Relaxed structures: Pbca ZnSb(010) on Im-3 IrAs3(110)

2 cells of ZnSb(010) on 2 of IrAs3(110), with [001] along [001]; the film is strained by +4.9% and −3.0% in the plane and −0.2% along its normal. The learned potential PET-MAD placed the film on the substrate, for up to three pairs of terminations. DFT then relaxed up to 6 Å on each side of the interface, with the rest of the substrate held and the rest of the film rigid, and the same atoms of each slab alone.

The interface (96 As, 32 Ir, 48 Sb and 48 Zn atoms), relaxed in r2SCAN+rVV10:
224
Lattice="4.9031 6.9341 0 -9.8062 6.9341 0 0 0 60.48" pbc="T T F"
Ir -6.118 7.034 7.409
Ir 1.237 7.034 7.409
As -7.35 8.952 7.921
As 0.005 8.952 7.921
As -3.147 3.751 7.988
As -5.599 10.685 7.988
As -7.265 5.174 8.241
As 0.09 5.174 8.241
As -1.155 2.348 9.239
As -3.607 9.282 9.239
As -4.828 7.156 9.305
As 2.527 7.156 9.305
As -8.753 6.207 9.983
As -1.398 6.207 9.983
Ir 1.21 1.759 10.051
As -5.856 4.181 10.126
As 1.498 4.181 10.126
Ir -3.627 5.164 10.077
Ir -1.241 8.693 10.051
Ir -6.079 12.098 10.077
As -6.423 8.202 11.035
As 0.932 8.202 11.035
As -2.538 3.272 11.086
As -4.99 10.206 11.086
As 0.047 5.165 11.857
As -2.405 12.099 11.857
As 0.03 1.555 12.207
As -3.898 6.378 12.217
As 3.457 6.379 12.217
As -2.422 8.489 12.207
Ir -1.226 3.467 13.097
Ir -6.129 6.934 13.097
Ir 1.226 6.934 13.097
Ir -3.677 10.401 13.097
As -2.486 5.375 13.968
As -8.348 7.486 13.968
As -0.993 7.486 13.968
As -4.938 12.309 13.968
As -2.486 1.758 14.313
As -4.938 8.692 14.313
As 0.035 3.666 15.185
As -5.896 5.679 15.185
As 1.458 5.679 15.185
As -2.417 10.6 15.185
As -0.993 0.702 16.141
Ir 1.226 1.734 16.099
As -3.91 2.765 16.057
Ir -3.677 5.2 16.099
Ir 3.677 5.201 16.099
As -3.445 7.636 16.141
Ir -1.226 8.668 16.099
As -6.362 9.699 16.057
As -1.458 4.722 17.013
As -7.389 6.735 17.013
As -0.035 6.735 17.013
As -3.91 11.656 17.013
As -2.417 1.709 17.885
As -4.869 8.643 17.885
As 0.993 2.915 18.23
As -4.869 5.026 18.23
As 2.486 5.026 18.23
As -1.458 9.849 18.23
Ir -1.226 3.467 19.102
Ir -6.129 6.934 19.102
Ir 1.226 6.934 19.102
Ir -3.677 10.401 19.102
As -3.445 4.019 19.973
As -7.389 8.842 19.973
As -0.035 8.842 19.973
As -5.896 10.953 19.973
As -7.389 5.225 20.318
As -0.035 5.225 20.318
As -0.993 2.212 21.19
As -4.869 7.133 21.19
As 2.486 7.133 21.19
As -3.445 9.146 21.19
Ir 1.226 1.734 22.104
As -5.896 4.169 22.147
As 1.458 4.169 22.147
Ir -3.677 5.2 22.104
Ir 3.677 5.201 22.104
As -8.813 6.232 22.062
As -1.458 6.232 22.062
Ir -1.226 8.668 22.104
As -2.486 3.268 23.018
As -6.362 8.189 23.018
As 0.993 8.189 23.018
As -4.938 10.202 23.018
As -7.32 5.176 23.89
As 0.035 5.176 23.89
As 0.035 1.559 24.235
As -3.91 6.382 24.235
As 3.445 6.382 24.235
As -2.417 8.493 24.235
Ir -1.226 3.467 25.107
Ir -6.129 6.934 25.107
Ir 1.226 6.934 25.107
Ir -3.677 10.401 25.107
As -2.485 5.384 25.979
As -8.353 7.477 25.993
As -1 7.469 25.962
As -4.942 12.316 25.984
As -2.482 1.756 26.321
As -4.944 8.695 26.325
As 0.048 3.649 27.206
As -5.907 5.696 27.2
As 1.448 5.684 27.202
As -2.426 10.617 27.183
As -3.998 2.84 27.93
Ir -1.232 8.683 28.046
As -6.381 9.727 28.042
Ir -3.688 5.211 28.117
Ir 3.651 5.209 28.107
Ir -8.566 8.637 28.13
As -1 0.714 28.18
As -3.46 7.677 28.17
As -1.432 4.73 29.01
As -0.014 6.774 29.033
As -3.873 11.698 29.01
As -7.288 6.726 29.074
As -2.466 1.803 29.806
As -4.886 8.771 29.854
As -4.963 5.043 30.23
As -1.359 9.796 30.208
As 1.082 2.807 30.312
As 2.409 4.942 30.253
Ir -1.147 3.482 31.107
Ir -3.567 10.514 31.088
Zn 0.23 5.65 31.472
Zn -5.866 11.577 31.982
Sb -3.229 4.474 32.223
Sb 3.284 7.959 32.216
Zn -4.912 8.649 32.295
Zn -1.534 8.732 32.362
Sb -7.652 8.399 32.476
Sb -6.689 4.738 32.727
Zn -0.532 3.789 33.542
Sb 0.773 7.503 33.454
Sb -3.105 6.997 33.562
Zn -9.431 6.777 33.744
Zn 0.084 10.069 33.814
Sb 2.055 3.913 33.899
Zn -5.789 6.907 33.901
Sb -4.209 10.992 33.877
Zn 1.508 6.656 35.953
Sb -1.643 3.965 36.08
Zn -2.114 6.656 36.072
Sb 4.245 7.219 36.194
Zn -6.959 10.123 36.214
Sb -6.609 7.426 36.299
Zn -3.277 10.113 36.26
Sb -0.597 10.669 36.261
Sb 0.759 4.493 37.496
Sb -4.144 7.96 37.496
Sb -0.312 8.183 37.492
Sb -5.215 11.65 37.492
Zn 1.161 1.749 37.647
Zn -2.483 1.79 37.636
Zn -3.743 5.216 37.647
Zn -7.386 5.257 37.636
Zn 3.611 5.219 39.911
Zn -0.033 5.26 39.92
Zn -4.936 8.727 39.92
Zn -1.292 8.685 39.911
Sb -2.764 4.715 40.066
Sb 3.213 7.962 40.061
Sb -7.667 8.182 40.066
Sb -1.69 11.429 40.061
Sb 1.822 3.76 41.328
Sb -3.081 7.227 41.328
Sb 0.744 7.455 41.331
Sb -4.159 10.922 41.331
Zn -0.908 3.228 41.474
Zn -4.564 3.264 41.478
Zn -9.467 6.731 41.478
Zn -5.811 6.695 41.474
Zn -2.113 6.734 43.753
Zn 1.543 6.692 43.756
Zn -7.016 10.201 43.753
Zn -3.36 10.159 43.756
Sb -1.71 3.99 43.899
Sb 4.274 7.227 43.903
Sb -6.613 7.457 43.899
Sb -0.63 10.694 43.903
Sb 0.759 4.493 45.169
Sb -4.144 7.96 45.169
Sb -0.312 8.183 45.165
Sb -5.215 11.65 45.165
Zn 1.161 1.749 45.32
Zn -2.483 1.79 45.309
Zn -3.743 5.216 45.32
Zn -7.386 5.257 45.309
Zn 3.611 5.219 47.584
Zn -0.033 5.26 47.593
Zn -4.936 8.727 47.593
Zn -1.292 8.685 47.584
Sb -2.764 4.715 47.739
Sb 3.213 7.962 47.734
Sb -7.667 8.182 47.739
Sb -1.69 11.429 47.734
Sb 1.83 3.76 48.98
Sb -3.073 7.227 48.98
Sb 0.742 7.429 48.977
Sb -4.162 10.896 48.977
Zn -0.887 3.235 49.147
Zn -5.79 6.702 49.147
Zn 0.331 10.164 49.154
Zn -4.572 13.631 49.154
Zn 1.261 6.504 51.421
Zn -2.041 7.046 51.426
Zn -3.642 9.971 51.421
Zn -6.944 10.513 51.426
Sb -1.629 4.142 51.554
Sb 4.124 7.078 51.556
Sb -6.532 7.609 51.554
Sb -0.779 10.545 51.556
Zn 0.963 1.998 52.193
Zn -3.94 5.465 52.193
Zn 2.108 8.819 52.195
Zn -2.795 12.286 52.195
Sb 0.729 4.481 53.112
Sb -4.175 7.948 53.112
Sb -0.308 8.209 53.118
Sb -5.211 11.676 53.118

The strained slab of Pbca ZnSb(010) alone (48 Sb and 48 Zn atoms), relaxed in r2SCAN+rVV10:
96
Lattice="4.9031 6.9341 0 -9.8062 6.9341 0 0 0 34.56" pbc="T T F"
Sb -2.765 4.759 6.766
Sb 3.137 7.907 6.769
Sb -7.668 8.225 6.766
Sb -1.767 11.374 6.769
Zn -0.331 5.311 7.687
Zn 3.43 5.427 7.686
Zn -5.234 8.778 7.687
Zn -1.472 8.894 7.685
Sb 1.673 3.598 8.339
Sb -3.23 7.065 8.339
Sb 0.809 7.575 8.345
Sb -4.094 11.042 8.345
Zn -1.253 3.011 8.438
Zn -4.516 3.599 8.436
Zn -6.155 6.478 8.438
Zn -9.419 7.066 8.436
Zn -2.136 6.667 10.75
Zn -7.039 10.134 10.749
Zn 1.556 6.679 10.755
Zn -3.347 10.146 10.755
Sb -1.707 3.929 10.909
Sb 4.282 7.191 10.909
Sb -6.61 7.396 10.909
Sb -0.621 10.658 10.909
Sb 0.749 4.469 12.162
Sb -4.154 7.936 12.162
Sb -0.322 8.159 12.158
Sb -5.225 11.626 12.158
Zn 1.151 1.725 12.312
Zn -2.492 1.766 12.302
Zn -7.395 5.233 12.302
Zn -3.752 5.192 12.312
Zn -0.042 5.235 14.585
Zn 3.601 5.194 14.577
Zn -4.946 8.702 14.585
Zn -1.302 8.661 14.577
Sb -2.773 4.691 14.732
Sb 3.203 7.938 14.727
Sb -7.677 8.158 14.732
Sb -1.7 11.405 14.727
Sb 1.813 3.736 15.994
Sb -3.09 7.203 15.994
Sb 0.734 7.431 15.997
Sb -4.169 10.898 15.997
Zn -4.574 3.24 16.144
Zn -0.918 3.204 16.14
Zn -9.477 6.707 16.144
Zn -5.821 6.671 16.14
Zn -2.122 6.71 18.419
Zn 1.533 6.667 18.422
Zn -3.37 10.134 18.422
Zn -7.026 10.177 18.419
Sb -1.719 3.966 18.565
Sb 4.264 7.203 18.568
Sb -6.623 7.433 18.565
Sb -0.639 10.67 18.568
Sb 0.749 4.469 19.835
Sb -4.154 7.936 19.835
Sb -0.322 8.159 19.831
Sb -5.225 11.626 19.831
Zn 1.151 1.725 19.986
Zn -2.492 1.766 19.975
Zn -7.395 5.233 19.975
Zn -3.752 5.192 19.986
Zn 3.601 5.194 22.25
Zn -1.302 8.661 22.25
Zn -0.042 5.235 22.259
Zn -4.946 8.702 22.259
Sb -2.773 4.691 22.405
Sb 3.203 7.938 22.4
Sb -7.677 8.158 22.405
Sb -1.7 11.405 22.4
Sb 1.82 3.736 23.645
Sb -3.083 7.203 23.645
Sb 0.732 7.405 23.643
Sb -4.171 10.871 23.643
Zn -0.897 3.211 23.812
Zn -5.8 6.678 23.812
Zn 0.321 10.14 23.82
Zn -4.582 13.607 23.82
Zn 1.251 6.48 26.087
Zn -2.05 7.022 26.092
Zn -3.652 9.947 26.087
Zn -6.953 10.489 26.092
Sb -1.639 4.117 26.22
Sb 4.114 7.054 26.222
Sb -6.542 7.584 26.22
Sb -0.789 10.521 26.222
Zn 0.953 1.974 26.859
Zn -3.95 5.441 26.859
Zn 2.098 8.794 26.861
Zn -2.805 12.262 26.861
Sb 0.719 4.457 27.778
Sb -4.184 7.924 27.778
Sb -0.318 8.185 27.784
Sb -5.221 11.652 27.784

The interface (96 As, 32 Ir, 48 Sb and 48 Zn atoms), relaxed in r2SCAN+rVV10:
224
Lattice="4.9031 6.9341 0 -9.8062 6.9341 0 0 0 60.48" pbc="T T F"
As 1.724 3.835 7.44
Ir -3.674 5.108 7.374
As -0.727 10.769 7.44
Ir -6.125 12.042 7.374
As -2.595 3.237 8.198
As -6.649 8.445 8.156
As 0.706 8.445 8.156
As -5.046 10.171 8.198
As -7 4.961 9.037
As 0.355 4.961 9.037
As 0.091 1.532 9.136
As -2.361 8.466 9.136
As -3.924 6.472 9.267
As 3.431 6.472 9.267
Ir -1.178 3.449 10.147
Ir -6.157 6.96 10.132
Ir 1.198 6.96 10.132
Ir -3.63 10.383 10.147
As -2.471 5.376 10.99
As -8.397 7.486 10.969
As -1.043 7.486 10.969
As -4.922 12.31 10.99
As -2.477 1.761 11.344
As -4.929 8.695 11.344
As 0.047 3.671 12.23
As -5.899 5.69 12.219
As 1.456 5.69 12.219
As -2.405 10.605 12.23
Ir 1.226 1.734 13.117
As -3.91 2.765 13.075
Ir -3.677 5.2 13.117
Ir 3.677 5.201 13.117
Ir -1.226 8.668 13.117
As -6.362 9.699 13.075
As -0.993 0.702 13.159
As -3.445 7.636 13.159
As -1.458 4.722 14.031
As -7.389 6.735 14.031
As -0.035 6.735 14.031
As -3.91 11.656 14.031
As -2.417 1.709 14.903
As -4.869 8.643 14.903
As 0.993 2.915 15.248
As -4.869 5.026 15.248
As 2.486 5.026 15.248
As -1.458 9.849 15.248
Ir -1.226 3.467 16.12
Ir -6.129 6.934 16.12
Ir 1.226 6.934 16.12
Ir -3.677 10.401 16.12
As -3.445 4.019 16.991
As -7.389 8.842 16.991
As -0.035 8.842 16.991
As -5.896 10.953 16.991
As -7.389 5.225 17.336
As -0.035 5.225 17.336
As -0.993 2.212 18.208
As -4.869 7.133 18.208
As 2.486 7.133 18.208
As -3.445 9.146 18.208
Ir 1.226 1.734 19.122
Ir -3.677 5.2 19.122
Ir 3.677 5.201 19.122
As -8.813 6.232 19.08
As -1.458 6.232 19.08
Ir -1.226 8.668 19.122
As -5.896 4.169 19.165
As 1.458 4.169 19.165
As -2.486 3.268 20.036
As -6.362 8.189 20.036
As 0.993 8.189 20.036
As -4.938 10.202 20.036
As -7.32 5.176 20.908
As 0.035 5.176 20.908
As 0.035 1.559 21.253
As -3.91 6.382 21.253
As 3.445 6.382 21.253
As -2.417 8.493 21.253
Ir -1.226 3.467 22.125
Ir -6.129 6.934 22.125
Ir 1.226 6.934 22.125
Ir -3.677 10.401 22.125
As -2.486 5.375 22.996
As -8.348 7.486 22.996
As -0.993 7.486 22.996
As -4.938 12.309 22.996
As -2.486 1.758 23.341
As -4.938 8.692 23.341
As 0.035 3.666 24.213
As -5.896 5.679 24.213
As 1.458 5.679 24.213
As -2.417 10.6 24.213
Ir 1.226 1.734 25.127
As -3.91 2.765 25.085
Ir -3.677 5.2 25.127
Ir 3.677 5.201 25.127
Ir -1.226 8.668 25.127
As -6.362 9.699 25.085
As -0.993 0.702 25.169
As -3.445 7.636 25.169
As -1.46 4.719 26.011
As -7.387 6.73 26.025
As -0.036 6.734 26.035
As -3.91 11.657 26.013
As 2.478 8.63 26.907
As -4.877 8.656 26.895
As 0.995 2.895 27.288
As -4.839 4.987 27.284
As 2.49 5.011 27.293
As -1.469 9.838 27.28
Ir -1.231 3.454 28.067
Ir -6.113 6.931 28.097
Ir -3.697 10.424 28.098
Ir 1.206 6.947 28.153
As -3.447 3.968 29.065
As -7.383 8.813 29.094
As -0.063 8.851 29.086
As -5.952 10.925 29.079
As -7.586 5.39 29.218
As -0.332 5.405 29.17
As -4.691 7.147 30.083
As 2.561 7.188 30.222
As -3.466 9.28 30.215
As -0.989 2.372 30.26
As -2.148 6.391 30.339
As -4.496 13.315 30.35
Ir -8.609 8.493 31.232
Ir -1.348 8.599 31.193
Zn 2.525 3.662 31.658
Sb -5.781 4.298 31.77
Zn -1.403 4.204 31.867
Zn -6.184 7.766 31.859
Sb -4.585 10.963 32.21
Sb 0.823 7.707 32.272
Zn -2.64 6.974 32.758
Sb -0.686 0.71 32.988
Sb 0.609 5.107 33.427
Sb -3.572 4.698 33.635
Zn -7.419 5.304 33.633
Zn 3.294 5.246 33.711
Zn -1.713 9.178 33.684
Zn -2.549 2.327 33.77
Sb -4.512 8.575 33.849
Sb -7.908 8.011 33.881
Zn -0.399 5.543 35.93
Zn 0.774 2.12 36.146
Zn -4.115 5.553 36.113
Sb -0.864 8.311 36.117
Sb -1.919 1.577 36.24
Sb -6.81 4.994 36.227
Zn -5.375 9.058 36.237
Sb -5.753 11.747 36.219
Sb -2.226 4.053 37.482
Sb 1.609 4.274 37.478
Sb -7.129 7.52 37.482
Sb -3.294 7.741 37.478
Zn -0.044 0.051 37.633
Zn -4.947 3.518 37.633
Zn 1.209 7.03 37.622
Zn -3.695 10.497 37.622
Zn 2.41 3.517 39.897
Zn -1.24 3.563 39.906
Zn -6.143 7.03 39.906
Zn -2.493 6.984 39.897
Sb 0.226 7.524 40.047
Sb -4.677 10.991 40.047
Sb -0.843 0.806 40.052
Sb -5.746 4.273 40.052
Sb -3.272 4.812 41.314
Sb 0.572 5.027 41.317
Sb -8.175 8.279 41.314
Sb -4.332 8.494 41.317
Zn -2.863 2.061 41.46
Zn -7.766 5.527 41.46
Zn 3.293 5.56 41.464
Zn -1.611 9.027 41.464
Zn 0.844 2.093 43.739
Zn -0.415 5.526 43.742
Zn -4.059 5.56 43.739
Zn -5.318 8.992 43.742
Sb -1.878 1.558 43.885
Sb -6.781 5.025 43.885
Sb -0.821 8.278 43.889
Sb -5.724 11.745 43.889
Sb -2.226 4.053 45.155
Sb 1.609 4.274 45.151
Sb -7.129 7.52 45.155
Sb -3.294 7.741 45.151
Zn -0.044 0.051 45.306
Zn -4.947 3.518 45.306
Zn 1.209 7.03 45.295
Zn -3.695 10.497 45.295
Zn 2.41 3.517 47.57
Zn -1.24 3.563 47.579
Zn -6.143 7.03 47.579
Zn -2.493 6.984 47.57
Sb -0.843 0.806 47.725
Sb -5.746 4.273 47.725
Sb 0.226 7.524 47.72
Sb -4.677 10.991 47.72
Sb -3.275 4.819 48.966
Sb 0.547 5.016 48.963
Sb -8.178 8.286 48.966
Sb -4.356 8.483 48.963
Zn -2.864 2.083 49.133
Zn -7.767 5.55 49.133
Zn 3.263 5.54 49.14
Zn -1.64 9.007 49.14
Zn 1.113 2.265 51.412
Zn -0.497 5.197 51.407
Zn -3.79 5.732 51.412
Zn -5.401 8.664 51.407
Sb -1.762 1.685 51.54
Sb -6.665 5.152 51.54
Sb -0.911 8.088 51.542
Sb -5.814 11.555 51.542
Zn -4.647 3.414 52.179
Zn 1.402 6.767 52.181
Zn -9.55 6.881 52.179
Zn -3.501 10.234 52.181
Sb -2.227 4.021 53.098
Sb 1.633 4.287 53.104
Sb -7.13 7.488 53.098
Sb -3.27 7.753 53.104
